Fr2Ag4Cu2TeS3 (Cm)

This crystal was modelled from FrAg2CuSe2 (C2/m; itself a constructed crystal) by replacing Se by Te, then replacing 75% of the Te by S in an ordered pattern.

Method
The geometry is from r2SCAN (VASP, 500 eV cutoff) under symmetry constraints. Values from the hybrid HSE06 (VASP) and PBEsol (VASP) follow a separate relaxation.

Computing times, on virtual CPUs of a shared Intel Xeon server
Method | k-points | One run
r2SCAN (VASP) | 4×3×4 | 3.9 min on 12 CPUs
PBEsol (VASP) | 4×3×4 | 2.9 min on 4 CPUs
LAK (VASP) | 4×3×4 | 12 min on 6 CPUs
HSE06 (VASP) | 2×2×2 | 6.3 min on 16 CPUs
One run is the wall time to compute the 12-atom cell from scratch, at fixed geometry with those k-points, plus any analysis of its bands, orbitals and charges, which differs between methods. Semilocal runs correct the energies, forces and stresses of HSE06 (VASP) for a coarse k-mesh, and a single run's time leaves them out.

Spin-orbit coupling is left out of the properties listed below, though the crystal holds Te. The formation energy's elemental references include the S8 molecule. The HSE06 k-mesh is coarse, which can put its gap about 0.1 eV off.

Properties
Method | Band gap (eV) | Formation energy (eV/atom) | Volume per atom (Å³) | Harmonic-mean hole mass (m_e)
r2SCAN | 2.02 | −0.511 | 32.92 | 0.68
HSE06 | 2.92 | −0.538 | 34.82 | n/a
PBEsol | 1.65 | −0.382 | 31.31 | 0.59

In r2SCAN the gap is direct in this ordered cell; the valence edge is mainly Cu d and Ag d; the conduction edge is mainly Ag p. LMBJ in the program VASP has no result, as it failed a test of convergence. The machine-learned potential PET-MAD-S 1.6 has no result, as it relaxes the crystal to another structure.

Stability
Its r2SCAN energy of mixing from FrAg2CuTe2 and FrAg2CuS2 in the C2/m structure is +6 meV/atom.

Structure
data_Fr2Ag4Cu2TeS3
_symmetry_space_group_name_H-M 'Cm'
_symmetry_Int_Tables_number 8
_cell_length_a 16.618
_cell_length_b 5.968
_cell_length_c 9.597
_cell_angle_alpha 90
_cell_angle_beta 123.88
_cell_angle_gamma 90
loop_
_atom_site_label
_atom_site_fract_x
_atom_site_fract_y
_atom_site_fract_z
Cu1 0.7528 0 0.2551
Cu2 0.2584 0 0.7565
S1 0.8669 0 0.2133
S2 0.3766 0 0.7247
S3 0.6402 0 0.2998
Te1 0.11 0 0.7542
Ag1 0.2489 0.2525 0.9966
Ag2 0.2583 0.2508 0.5124
Fr1 0.0006 0 0.0205
Fr2 0.48 0 0.4579